Relaxed structures from a DFT study of the 180° domain wall on (10-10) in wurtzite Al0.167Sc0.417Ga0.417N

They can include metastable forms and reference structures, such as a clean host or a free molecule. Learned potentials proposed many of the starting structures, and made any amorphous part.

The alloy with the wall at one place (Al18Ga45N108Sc45), relaxed in r2SCAN+rVV10:
216
Lattice="10.2135 0 0.0132 0 9.9886 0.0015 0.033 1.6705 25.9633" pbc="T T T"
N 7.765 5.624 0.941
N 2.769 2.414 1.002
Ga 4.809 2.37 0.994
Sc 10.055 2.445 0.991
Sc 4.991 5.644 0.953
Al 4.744 9.15 0.979
N 7.895 9.149 0.983
Sc 10.018 9.073 1.011
N 2.791 9.18 0.964
N 7.972 2.447 1.113
N 2.908 5.589 1.052
Ga 9.868 5.684 1.055
N 5.387 0.722 1.791
Ga 7.341 0.804 1.895
N 5.508 3.892 1.919
N 0.288 7.283 1.877
Sc 2.421 7.353 1.941
N 5.187 7.531 1.947
Ga 2.263 0.783 1.975
Al 7.384 4.011 1.951
Ga 2.23 4.067 1.981
N 0.262 4.167 2.029
Sc 7.336 7.42 1.952
N 0.33 0.752 2.056
N 2.865 0.835 3.845
Sc 4.947 0.778 3.843
N 7.851 0.867 3.823
N 2.825 4.068 3.846
Al 9.86 4.076 3.822
N 7.912 4.161 3.82
Ga 9.843 0.828 3.857
Sc 4.887 4.101 3.884
N 7.973 7.24 3.915
Sc 10.039 7.33 3.896
Ga 4.756 7.396 3.916
N 2.742 7.314 4
N 0.262 2.482 4.615
Ga 2.226 2.46 4.736
Ga 7.373 2.523 4.809
N 0.3 5.54 4.766
Al 7.35 5.724 4.845
N 5.386 8.989 4.792
Sc 7.504 9.024 4.837
Ga 2.24 5.628 4.865
N 5.443 5.843 4.894
Sc 2.265 9.116 4.909
N 0.114 9.205 4.895
N 5.438 2.461 4.952
Sc 10.027 2.44 6.656
N 2.757 2.527 6.665
N 7.973 2.568 6.662
N 7.864 5.674 6.688
Sc 9.954 5.696 6.732
Ga 4.758 2.467 6.751
N 2.801 5.694 6.771
Ga 4.781 5.71 6.755
Sc 4.945 8.991 6.812
Ga 9.857 9.057 6.819
N 7.854 8.937 6.885
N 2.872 8.952 6.889
N 0.411 7.461 7.551
Sc 2.276 0.764 7.74
Sc 7.477 0.835 7.703
N 5.369 0.855 7.657
N 0.429 4.053 7.708
Al 2.293 4.087 7.691
N 5.334 4.085 7.712
Ga 7.3 4.086 7.697
Ga 7.323 7.238 7.724
Al 2.294 7.325 7.673
N 0.113 0.705 7.779
N 5.38 7.215 7.82
N 2.752 7.188 9.541
N 7.96 7.219 9.549
N 2.796 4.044 9.561
N 7.872 4.026 9.627
Sc 9.966 3.991 9.64
Ga 4.776 4.095 9.603
Ga 4.729 7.244 9.642
Sc 10.052 7.359 9.553
Ga 9.837 0.746 9.702
Sc 4.93 0.808 9.664
N 2.87 0.878 9.679
N 7.819 0.836 9.751
N 5.476 2.575 10.545
Al 2.298 5.619 10.528
N 0.434 5.668 10.533
Ga 7.292 5.685 10.534
N 0.256 9.12 10.519
Sc 2.376 9.06 10.533
Ga 2.22 2.436 10.605
Al 7.344 2.459 10.597
N 5.232 8.894 10.577
Sc 7.361 8.947 10.569
N 0.267 2.281 10.698
N 5.32 5.683 10.652
N 7.884 2.318 12.444
N 2.832 5.544 12.389
N 7.915 5.863 12.396
N 2.758 2.488 12.486
Sc 4.84 2.498 12.484
Al 4.766 5.686 12.499
Sc 10.001 5.765 12.461
Ga 4.756 9.005 12.484
Sc 9.999 9.139 12.549
Ga 9.863 2.347 12.576
N 7.903 9.022 12.565
N 2.786 9.19 12.551
N 5.348 10.646 13.258
Al 2.171 4.024 13.378
N 5.23 7.328 13.442
N 0.368 7.426 13.421
Ga 7.327 7.402 13.4
Ga 7.318 10.663 13.37
Ga 2.263 10.849 13.408
N 0.19 4.002 13.455
Sc 7.504 4.136 13.456
N 5.406 4.219 13.47
Sc 2.447 7.361 13.456
N 0.289 10.836 13.583
N 2.325 3.978 15.274
N 7.371 10.623 15.325
Sc 5.257 10.702 15.319
Ga 0.337 3.997 15.421
Ga 5.483 4.205 15.415
Sc 0.143 7.434 15.441
Al 5.487 7.381 15.367
N 7.522 7.426 15.399
Al 0.456 10.819 15.444
N 2.454 10.843 15.367
N 7.461 4.208 15.525
N 2.202 7.383 15.468
N 4.872 5.832 16.213
N 4.855 8.906 16.234
Sc 7.922 2.358 16.309
N 9.991 2.361 16.252
Ga 2.971 2.468 16.312
Ga 8.078 9.138 16.328
N 4.966 2.572 16.375
N 10.055 5.616 16.439
Sc 2.79 5.694 16.351
Ga 8.07 5.784 16.41
Sc 2.777 9.063 16.399
N 10.112 9.282 16.468
N 2.337 2.353 18.174
Sc 5.399 5.799 18.233
N 7.455 5.92 18.245
Sc 5.487 9.095 18.198
N 7.577 9.132 18.243
Sc 0.258 2.374 18.25
Ga 5.546 2.405 18.263
Ga 0.399 5.763 18.32
Al 0.353 9.106 18.336
N 7.535 2.229 18.355
N 2.396 5.797 18.429
N 2.248 9.105 18.422
N 4.821 10.83 19.1
Sc 7.853 4.091 19.243
N 9.957 4.162 19.195
N 10.063 7.446 19.19
N 4.81 7.473 19.225
Ga 8.093 7.49 19.191
Ga 2.881 10.757 19.219
Sc 2.973 3.985 19.289
N 5.139 4.013 19.337
Ga 2.878 7.496 19.3
N 9.99 10.612 19.316
Al 8.101 10.657 19.266
N 7.458 7.53 21.049
Ga 0.431 7.484 21.088
Al 0.405 10.682 21.08
N 7.467 10.679 21.073
Sc 5.391 10.819 21.108
N 2.299 3.935 21.21
Sc 0.224 4.051 21.163
Sc 5.372 7.454 21.173
N 2.407 7.57 21.205
N 2.35 10.753 21.156
Ga 5.563 4.027 21.292
N 7.56 3.989 21.315
N 10.035 9.107 21.94
N 9.976 2.204 21.993
Ga 8.087 9.096 22.025
Ga 8.044 2.258 22.103
Sc 2.825 5.701 22.13
Al 2.899 9.177 22.112
N 4.781 9.171 22.128
Ga 2.944 2.385 22.158
N 4.954 5.647 22.156
Sc 8.014 5.851 22.15
N 10.127 5.901 22.155
N 4.896 2.486 22.267
Sc 0.353 2.427 23.949
N 2.359 9.202 23.945
N 7.382 2.25 23.957
Ga 5.477 5.733 24.039
N 7.666 8.998 24.045
Sc 0.24 9.066 23.964
Sc 5.502 9.11 24.042
N 2.435 2.422 24.056
Al 5.484 2.379 24.07
N 2.31 5.58 24.116
Ga 0.36 5.712 24.061
N 7.419 5.904 24.112
N 9.88 4.127 24.873
N 4.855 7.346 24.873
Ga 2.952 10.781 24.943
Ga 2.999 4.023 24.982
N 5.059 4.032 24.975
Sc 7.797 4.071 25.001
Sc 2.767 7.384 24.979
Al 8.095 7.378 25.005
Ga 8.038 10.731 24.965
N 10.004 10.771 24.951
N 10.053 7.306 25.07
N 4.949 10.845 25.052

The alloy with the wall at one place (Al18Ga45N108Sc45), relaxed in r2SCAN+rVV10:
216
Lattice="10.2135 0 -0.0053 0 9.9886 0.0017 -0.0142 1.671 25.9704" pbc="T T T"
N 2.797 8.98 0.843
Al 4.764 2.381 0.896
N 2.842 5.832 0.872
Sc 4.948 5.752 0.897
N 2.8 2.421 0.982
N 7.853 2.41 0.995
N 7.805 5.678 0.959
Al 9.789 5.758 1.017
Ga 4.787 9.105 0.968
Ga 9.86 9.064 1.016
Sc 9.94 2.428 1.075
N 7.883 9.203 1.094
N 5.283 0.804 1.781
N 5.323 3.927 1.79
N 0.174 7.365 1.796
Ga 2.169 7.383 1.762
Ga 7.262 0.818 1.919
Ga 7.299 4.037 1.891
Sc 2.263 4.174 1.939
N 0.245 0.645 1.998
Sc 2.314 0.691 1.954
N 0.164 4.261 2.03
Sc 7.409 7.438 2.011
N 5.343 7.55 1.976
N 2.663 7.267 3.732
N 7.809 0.83 3.837
Ga 9.824 0.773 3.841
Sc 4.877 4.098 3.822
N 7.889 4.141 3.823
Al 9.824 4.098 3.847
Ga 4.686 7.386 3.806
Sc 4.907 0.764 3.857
N 2.809 4.088 3.949
Sc 10.076 7.352 3.862
N 2.859 0.879 3.962
N 8.013 7.293 3.97
N 0.174 2.459 4.724
N 5.491 5.866 4.691
N 5.455 2.444 4.831
Ga 2.164 2.482 4.837
Ga 7.376 2.502 4.786
Ga 2.16 5.659 4.85
Al 7.377 5.743 4.796
Sc 2.37 9.064 4.825
N 0.25 9.188 4.777
N 0.207 5.554 4.877
N 5.171 8.953 4.923
Sc 7.334 8.997 4.876
Sc 4.782 2.451 6.743
N 7.907 2.537 6.664
Ga 9.879 2.493 6.655
N 2.706 2.574 6.732
N 2.766 5.706 6.719
N 7.901 5.732 6.673
Al 9.847 5.659 6.662
Sc 4.838 5.844 6.674
N 7.905 8.981 6.843
Sc 9.978 9.063 6.756
N 2.717 8.949 6.855
Ga 4.712 9.006 6.858
N 0.277 7.206 7.512
N 0.236 4.114 7.568
Al 2.145 4.148 7.629
N 5.422 4.161 7.639
N 5.245 0.664 7.739
Sc 2.252 0.782 7.731
Sc 7.376 0.791 7.71
N 0.144 0.903 7.737
Ga 7.342 4.123 7.66
Ga 2.208 7.29 7.704
Ga 7.292 7.346 7.707
N 5.328 7.469 7.883
N 2.746 4.17 9.458
N 7.905 7.277 9.537
Sc 9.951 7.322 9.485
Ga 9.853 0.84 9.638
Sc 9.859 3.982 9.587
Sc 4.862 4.171 9.59
N 2.785 7.401 9.635
Ga 4.76 10.588 9.645
N 7.902 0.915 9.69
N 7.699 4.024 9.678
Al 4.739 7.449 9.707
N 2.818 10.575 9.701
N 0.095 9.125 10.447
N 5.229 2.309 10.46
N 0.266 5.669 10.498
Ga 2.245 5.742 10.522
Ga 7.284 5.771 10.526
N 0.318 2.332 10.648
Sc 2.41 2.393 10.576
Al 7.187 2.382 10.562
N 5.292 5.904 10.647
Ga 2.143 9.024 10.564
N 5.381 9.006 10.566
Sc 7.503 9.066 10.573
N 7.305 2.24 12.451
Sc 5.197 2.309 12.526
Sc 0.21 5.729 12.528
N 2.33 5.811 12.5
Al 5.472 5.846 12.528
N 7.422 5.882 12.505
Ga 5.481 9.024 12.518
N 2.21 9.061 12.527
N 2.508 2.346 12.646
Ga 0.381 2.371 12.582
Sc 0.099 9.117 12.554
N 7.547 9.142 12.668
N 4.838 7.404 13.329
Sc 7.781 4.013 13.415
N 9.91 3.96 13.401
Ga 2.884 7.466 13.379
N 5.079 4.214 13.497
N 4.781 10.518 13.478
Ga 2.845 10.618 13.508
Al 7.983 10.802 13.502
N 9.9 0.88 13.558
Sc 2.925 4.142 13.56
N 9.9 7.392 13.601
Ga 7.969 7.455 13.557
N 2.381 7.541 15.335
Al 0.306 10.762 15.349
N 7.432 10.817 15.342
Sc 0.147 4.015 15.418
Ga 0.389 7.501 15.386
Sc 5.255 7.45 15.384
N 7.34 7.513 15.403
N 2.245 10.769 15.399
Sc 5.369 10.759 15.44
N 2.21 3.966 15.482
N 7.522 3.968 15.513
Ga 5.506 4.087 15.459
N 9.942 9.154 16.146
Ga 7.982 9.161 16.245
N 9.861 2.233 16.311
N 4.819 5.664 16.323
Al 7.983 2.326 16.368
Ga 2.869 2.401 16.415
N 4.827 2.526 16.419
Sc 2.698 5.717 16.41
Sc 7.968 5.803 16.423
N 10.123 5.896 16.444
Ga 2.844 9.178 16.375
N 4.778 9.129 16.499
Sc 0.301 2.376 18.249
N 7.4 2.365 18.214
Sc 0.215 9.119 18.178
N 7.446 9.163 18.173
N 2.273 9.278 18.24
N 2.389 2.369 18.334
Ga 5.424 2.398 18.302
Sc 5.267 5.671 18.342
Ga 5.449 9.138 18.298
Ga 0.39 5.742 18.355
N 7.346 5.675 18.384
N 2.397 5.57 18.48
N 9.89 4.134 19.099
Ga 7.948 4.003 19.173
N 4.834 7.518 19.189
Al 2.937 10.768 19.227
N 4.857 10.759 19.247
Ga 7.925 10.753 19.242
Al 2.902 3.918 19.318
Sc 7.97 7.433 19.271
N 10.129 7.385 19.308
Sc 2.728 7.502 19.252
N 9.848 10.729 19.257
N 4.786 3.904 19.352
N 7.417 3.9 21.049
N 2.325 3.868 21.136
Sc 0.226 4.037 21.103
N 2.37 10.768 21.073
Ga 5.442 10.78 21.138
Ga 5.446 3.923 21.169
Ga 0.343 7.417 21.246
Sc 5.326 7.469 21.176
N 7.385 7.545 21.22
Sc 0.277 10.649 21.183
N 7.423 10.649 21.192
N 2.349 7.502 21.28
N 9.917 5.786 22.038
N 4.778 9.229 22.038
Al 2.924 2.313 22.07
Ga 7.94 2.349 22.083
N 9.861 2.353 22.101
N 5.023 5.592 22.13
Sc 2.881 5.668 22.1
Sc 7.804 5.704 22.085
Ga 2.856 9.179 22.116
N 4.844 2.363 22.178
Al 7.995 9.04 22.165
N 9.899 8.952 22.261
N 2.356 2.22 23.902
Sc 0.273 2.313 24.038
Al 5.412 2.462 24.02
N 7.334 2.535 23.965
N 2.248 5.829 24.044
N 7.386 8.993 23.96
N 2.352 9.132 24.045
Sc 5.33 9.082 23.979
Ga 5.469 5.626 24.063
Sc 0.183 5.831 24.058
Ga 0.333 9.052 24.146
N 7.458 5.718 24.155
N 4.848 7.276 24.81
Sc 2.751 4.035 24.915
Ga 2.874 7.432 24.899
Al 2.935 10.728 24.918
N 4.87 4.012 24.959
Ga 7.968 4.064 25.002
N 10.023 4.055 25.01
Ga 7.939 7.423 24.96
N 9.897 10.633 25.039
Sc 7.8 10.757 25.001
N 4.914 10.87 24.975
N 9.917 7.512 25.123

The alloy with the wall at one place (Al18Ga45N108Sc45), relaxed in r2SCAN+rVV10:
216
Lattice="10.2135 0 0 0 9.9886 0 -0.0278 1.6755 25.9701" pbc="T T T"
N 2.801 8.983 0.842
Al 4.768 2.383 0.897
N 2.845 5.833 0.869
Sc 4.95 5.752 0.896
N 2.804 2.423 0.981
N 7.854 2.412 0.995
N 7.809 5.68 0.955
Al 9.792 5.76 1.018
Ga 4.791 9.107 0.971
Ga 9.863 9.066 1.016
Sc 9.942 2.429 1.081
N 7.886 9.206 1.092
N 5.283 0.806 1.787
N 5.326 3.929 1.792
N 0.179 7.368 1.788
Ga 2.174 7.385 1.76
Ga 7.262 0.821 1.919
Ga 7.302 4.04 1.888
Sc 2.264 4.176 1.935
N 0.249 0.645 1.995
Sc 2.319 0.693 1.954
N 0.166 4.264 2.027
Sc 7.409 7.44 2.005
N 5.344 7.548 1.978
N 2.67 7.272 3.728
N 7.809 0.838 3.836
Ga 9.828 0.774 3.843
Sc 4.876 4.109 3.824
N 7.891 4.151 3.821
Ga 4.691 7.391 3.814
Sc 4.906 0.784 3.866
N 2.809 4.096 3.945
Al 9.829 4.107 3.851
Sc 10.072 7.362 3.856
N 2.858 0.888 3.966
N 8.006 7.298 3.966
N 0.181 2.461 4.712
N 5.486 5.87 4.712
Ga 2.169 2.493 4.837
N 5.451 2.466 4.849
Ga 7.372 2.511 4.778
Ga 2.164 5.669 4.842
Al 7.372 5.749 4.793
Sc 2.369 9.066 4.817
N 0.251 9.188 4.774
N 0.212 5.574 4.866
N 5.168 8.968 4.914
Sc 7.327 9.004 4.869
N 7.919 2.54 6.647
Ga 9.882 2.483 6.642
N 2.714 2.597 6.737
N 2.766 5.705 6.72
N 7.914 5.734 6.667
Al 9.845 5.677 6.657
Sc 4.842 5.819 6.706
Sc 4.791 2.477 6.775
N 2.716 8.94 6.846
N 7.906 8.972 6.832
Sc 9.974 9.042 6.765
Ga 4.708 9.012 6.853
N 0.211 4.113 7.495
Al 2.12 4.162 7.612
N 0.241 7.199 7.553
N 5.228 0.675 7.718
Sc 2.278 0.779 7.7
Sc 7.437 0.798 7.697
N 0.113 0.886 7.723
Ga 7.426 4.119 7.655
N 5.47 4.159 7.704
Ga 2.222 7.286 7.69
Ga 7.329 7.337 7.675
N 5.328 7.475 7.815
N 2.259 4.208 9.523
Sc 0.052 4.069 9.578
N 7.375 7.279 9.622
Sc 0.239 7.41 9.607
Ga 0.282 0.731 9.691
Ga 5.394 0.723 9.662
N 7.374 0.901 9.727
N 7.669 4 9.702
Sc 5.483 4.1 9.71
N 2.368 7.404 9.662
Al 5.439 7.389 9.696
N 2.265 10.589 9.73
N 4.771 2.336 10.507
N 9.846 9.14 10.537
Sc 2.705 2.419 10.559
Ga 2.902 5.771 10.558
Ga 7.968 5.757 10.624
N 9.886 5.773 10.616
Ga 2.946 9.013 10.606
N 4.975 9.024 10.591
Sc 7.801 9.087 10.618
Al 8.058 2.35 10.665
N 9.984 2.305 10.694
N 4.879 5.861 10.67
Sc 5.36 2.3 12.473
N 7.435 2.252 12.454
Sc 0.278 5.744 12.544
N 2.36 5.793 12.481
Al 5.448 5.837 12.493
N 7.355 5.895 12.488
N 2.316 9.049 12.479
Ga 5.469 9.032 12.531
Sc 0.225 9.106 12.529
N 2.333 2.33 12.605
Ga 0.331 2.361 12.582
N 7.454 9.144 12.689
N 4.852 7.395 13.344
Sc 7.798 4.05 13.444
N 9.909 3.985 13.421
Ga 2.905 7.449 13.402
Sc 2.925 4.083 13.528
N 5.091 4.17 13.471
Ga 7.961 7.464 13.546
N 4.784 10.577 13.456
Ga 2.848 10.652 13.486
Al 8.011 10.767 13.528
N 9.902 7.408 13.597
N 9.915 10.816 13.575
N 2.371 7.537 15.335
Sc 0.166 4.005 15.42
Ga 5.504 4.074 15.449
Sc 5.283 7.439 15.388
Ga 0.379 7.497 15.388
N 7.364 7.501 15.408
Al 0.318 10.746 15.353
N 2.258 10.764 15.39
Sc 5.365 10.763 15.43
N 7.432 10.81 15.352
N 2.231 3.955 15.46
N 7.519 3.961 15.524
N 9.947 9.146 16.167
N 9.868 2.222 16.314
N 4.827 5.653 16.314
Ga 7.988 9.155 16.256
Al 7.989 2.318 16.372
Ga 2.876 2.393 16.415
N 4.832 2.52 16.425
Sc 2.708 5.708 16.394
Sc 7.979 5.792 16.431
N 10.133 5.883 16.446
Ga 2.853 9.171 16.368
N 4.787 9.124 16.488
Sc 0.303 2.369 18.249
N 7.408 2.36 18.218
Sc 0.227 9.114 18.185
N 7.447 9.159 18.178
N 2.285 9.274 18.236
N 2.391 2.365 18.331
Ga 5.432 2.393 18.302
Sc 5.27 5.664 18.337
Ga 5.452 9.135 18.293
Ga 0.401 5.735 18.351
N 7.349 5.67 18.388
N 2.407 5.563 18.468
N 9.897 4.129 19.103
Ga 7.954 3.999 19.175
Sc 2.735 7.496 19.246
N 4.839 7.512 19.183
Ga 7.93 10.748 19.245
Al 2.943 10.765 19.225
N 4.862 10.755 19.245
Al 2.907 3.914 19.314
Sc 7.976 7.428 19.271
N 10.137 7.377 19.311
N 9.853 10.724 19.266
N 4.792 3.899 19.351
N 2.33 3.866 21.133
N 7.422 3.897 21.05
Sc 0.231 4.035 21.101
N 2.375 10.766 21.071
Ga 5.447 10.777 21.136
Ga 5.451 3.921 21.168
Ga 0.349 7.413 21.244
Sc 5.331 7.465 21.172
N 7.39 7.542 21.219
Sc 0.283 10.647 21.185
N 7.427 10.647 21.194
N 2.355 7.498 21.276
N 9.921 5.783 22.042
N 4.782 9.226 22.036
Al 2.929 2.312 22.068
Ga 7.944 2.347 22.084
N 9.866 2.352 22.107
N 5.027 5.59 22.129
Sc 2.886 5.665 22.098
Sc 7.809 5.701 22.085
Ga 2.861 9.176 22.113
N 4.849 2.361 22.178
Al 7.999 9.037 22.163
N 9.904 8.948 22.264
N 2.361 2.219 23.901
Sc 0.277 2.313 24.038
Al 5.415 2.461 24.02
N 7.337 2.535 23.965
N 2.253 5.827 24.042
N 7.389 8.992 23.958
N 2.357 9.132 24.043
Sc 5.333 9.081 23.977
Ga 5.473 5.625 24.062
Sc 0.187 5.829 24.057
Ga 0.337 9.051 24.143
N 7.462 5.717 24.154
N 4.851 7.275 24.808
Sc 2.756 4.034 24.914
Ga 2.878 7.431 24.896
Al 2.941 10.728 24.917
N 4.874 4.012 24.959
Ga 7.971 4.064 25.002
N 10.026 4.054 25.016
Ga 7.943 7.422 24.957
N 9.899 10.632 25.04
Sc 7.802 10.757 24.999
N 4.919 10.869 24.977
N 9.92 7.511 25.125

The alloy with the wall at one place (Al18Ga45N108Sc45), relaxed in r2SCAN+rVV10:
216
Lattice="10.2135 0 0 0 9.9886 0 -0.0278 1.6755 25.9701" pbc="T T T"
N 2.808 8.98 0.849
Al 4.776 2.381 0.9
N 2.853 5.832 0.876
Sc 4.959 5.751 0.901
N 2.812 2.422 0.986
N 7.864 2.41 1.001
N 7.817 5.677 0.964
Al 9.8 5.758 1.026
Ga 4.799 9.105 0.972
Ga 9.871 9.064 1.026
Sc 9.951 2.43 1.086
N 7.895 9.203 1.099
N 5.295 0.804 1.784
N 5.335 3.927 1.793
N 0.186 7.366 1.799
Ga 2.18 7.382 1.766
Ga 7.274 0.818 1.924
Ga 7.311 4.037 1.897
Sc 2.273 4.175 1.943
N 0.255 0.646 2.002
Sc 2.325 0.691 1.957
N 0.175 4.263 2.038
Sc 7.42 7.436 2.014
N 5.354 7.549 1.98
N 2.675 7.262 3.736
N 7.821 0.828 3.842
Sc 4.888 4.098 3.823
N 7.901 4.141 3.83
Ga 4.697 7.382 3.81
Sc 4.918 0.764 3.857
Ga 9.835 0.77 3.851
Al 9.836 4.098 3.861
Sc 10.088 7.35 3.869
N 2.871 0.878 3.963
N 2.819 4.087 3.951
N 8.024 7.289 3.973
N 0.184 2.457 4.731
N 5.503 5.863 4.697
N 5.469 2.444 4.828
Ga 2.174 2.481 4.836
Ga 7.391 2.5 4.794
Al 7.389 5.741 4.804
Sc 2.384 9.06 4.824
N 0.265 9.184 4.778
N 0.218 5.557 4.887
Ga 2.172 5.656 4.856
N 5.179 8.952 4.923
Sc 7.342 8.993 4.877
Sc 4.797 2.447 6.737
N 7.917 2.532 6.675
Ga 9.887 2.487 6.669
N 2.721 2.572 6.726
N 2.777 5.701 6.727
N 7.912 5.729 6.682
Al 9.856 5.66 6.677
Sc 4.852 5.834 6.679
N 7.919 8.973 6.839
Sc 9.99 9.053 6.761
N 2.725 8.941 6.854
Ga 4.721 9 6.856
N 0.274 7.202 7.547
N 0.253 4.111 7.568
Al 2.162 4.138 7.632
N 5.255 0.662 7.732
Sc 2.264 0.783 7.722
Sc 7.387 0.776 7.716
N 0.154 0.89 7.742
Ga 7.356 4.121 7.676
N 5.433 4.151 7.652
Ga 2.21 7.285 7.707
Ga 7.317 7.344 7.723
N 5.351 7.463 7.87
N 2.74 4.132 9.476
Sc 9.967 7.353 9.533
Ga 4.765 0.64 9.633
Ga 9.852 0.799 9.644
Sc 9.882 4.032 9.584
Sc 4.869 4.124 9.597
N 7.904 7.287 9.568
N 2.796 7.394 9.615
N 2.82 0.63 9.688
N 7.903 0.848 9.699
N 7.738 4.037 9.678
Al 4.732 7.429 9.669
N 5.362 2.298 10.481
N 0.342 5.699 10.547
Ga 2.276 5.744 10.538
N 0.209 9.136 10.508
Sc 2.284 2.381 10.595
Al 7.269 2.372 10.563
Ga 7.249 5.771 10.578
N 5.29 5.884 10.649
Ga 2.184 9.035 10.56
N 5.285 9.002 10.555
Sc 7.372 9.044 10.611
N 0.205 2.342 10.665
N 7.74 2.259 12.434
N 2.842 5.812 12.447
N 7.859 5.889 12.443
Ga 4.712 9.039 12.418
Ga 9.776 2.339 12.498
Sc 4.946 2.368 12.508
Al 4.761 5.809 12.481
Sc 9.931 5.797 12.482
N 2.732 9.089 12.478
N 2.886 2.324 12.559
N 7.911 9.11 12.632
Sc 9.984 9.118 12.582
N 5.255 7.41 13.29
N 0.048 3.99 13.394
Sc 7.472 4.095 13.436
Ga 2.309 7.437 13.423
Ga 7.238 7.476 13.415
N 5.379 10.563 13.379
Ga 2.257 10.745 13.45
Al 7.282 10.67 13.447
N 0.276 0.875 13.522
Sc 2.266 4.037 13.454
N 5.328 4.231 13.471
N 0.356 7.404 13.551
Ga 5.486 4.094 15.45
N 2.484 7.524 15.42
Sc 5.178 7.452 15.38
N 7.319 7.521 15.376
Al 0.356 10.762 15.387
N 2.336 10.773 15.444
Sc 5.276 10.78 15.437
N 7.386 10.811 15.356
N 2.131 3.939 15.491
Sc 0.027 4.021 15.46
N 7.591 3.975 15.526
Ga 0.408 7.495 15.455
N 9.94 9.155 16.133
Ga 7.969 9.159 16.209
N 9.844 2.197 16.323
N 4.844 5.652 16.334
Al 7.967 2.297 16.365
Ga 2.876 2.428 16.433
N 4.832 2.562 16.437
Sc 2.728 5.665 16.403
Sc 7.923 5.842 16.423
Ga 2.885 9.179 16.417
N 10.081 5.924 16.468
N 4.811 9.142 16.517
N 7.403 2.362 18.219
Sc 0.204 9.123 18.18
N 7.476 9.154 18.172
Sc 0.307 2.373 18.251
N 2.394 2.372 18.349
Ga 5.433 2.405 18.314
Ga 5.481 9.139 18.308
N 2.266 9.287 18.256
Ga 0.394 5.745 18.358
Sc 5.272 5.673 18.358
N 7.344 5.679 18.401
N 2.401 5.564 18.474
N 9.896 4.133 19.099
Ga 7.953 4.004 19.172
Sc 2.726 7.502 19.249
N 4.834 7.525 19.192
Al 2.946 10.771 19.239
Ga 7.934 10.752 19.245
Al 2.906 3.92 19.331
Sc 7.984 7.431 19.282
N 10.146 7.389 19.321
N 9.857 10.733 19.271
N 4.868 10.76 19.252
N 4.79 3.907 19.366
N 2.329 3.871 21.147
N 7.428 3.9 21.053
Sc 0.229 4.039 21.104
N 2.38 10.772 21.084
Ga 5.452 10.783 21.144
Ga 5.458 3.925 21.179
Sc 5.331 7.472 21.179
N 7.391 7.548 21.228
N 7.432 10.65 21.197
Sc 0.288 10.65 21.19
Ga 0.355 7.419 21.254
N 2.361 7.503 21.283
N 9.923 5.788 22.046
N 4.788 9.233 22.044
Al 2.933 2.317 22.079
Ga 7.95 2.35 22.088
N 9.871 2.355 22.111
N 5.034 5.595 22.136
Sc 2.891 5.67 22.106
Sc 7.81 5.705 22.09
Ga 2.866 9.18 22.121
N 4.853 2.366 22.186
Al 8.004 9.041 22.171
N 9.909 8.953 22.272
N 2.366 2.221 23.91
Sc 0.283 2.315 24.044
Al 5.422 2.463 24.026
N 7.344 2.537 23.971
N 2.257 5.831 24.048
N 7.397 8.995 23.966
Sc 5.341 9.083 23.984
Ga 5.48 5.628 24.069
Sc 0.191 5.831 24.061
N 2.362 9.133 24.051
N 7.469 5.719 24.16
Ga 0.343 9.053 24.152
N 4.858 7.278 24.814
Sc 2.761 4.037 24.92
Ga 2.884 7.433 24.904
Al 2.946 10.729 24.923
N 4.88 4.014 24.963
Ga 7.978 4.065 25.007
N 10.034 4.057 25.021
Ga 7.95 7.423 24.965
N 9.908 10.634 25.049
Sc 7.811 10.759 25.007
N 4.925 10.871 24.98
N 9.928 7.512 25.133
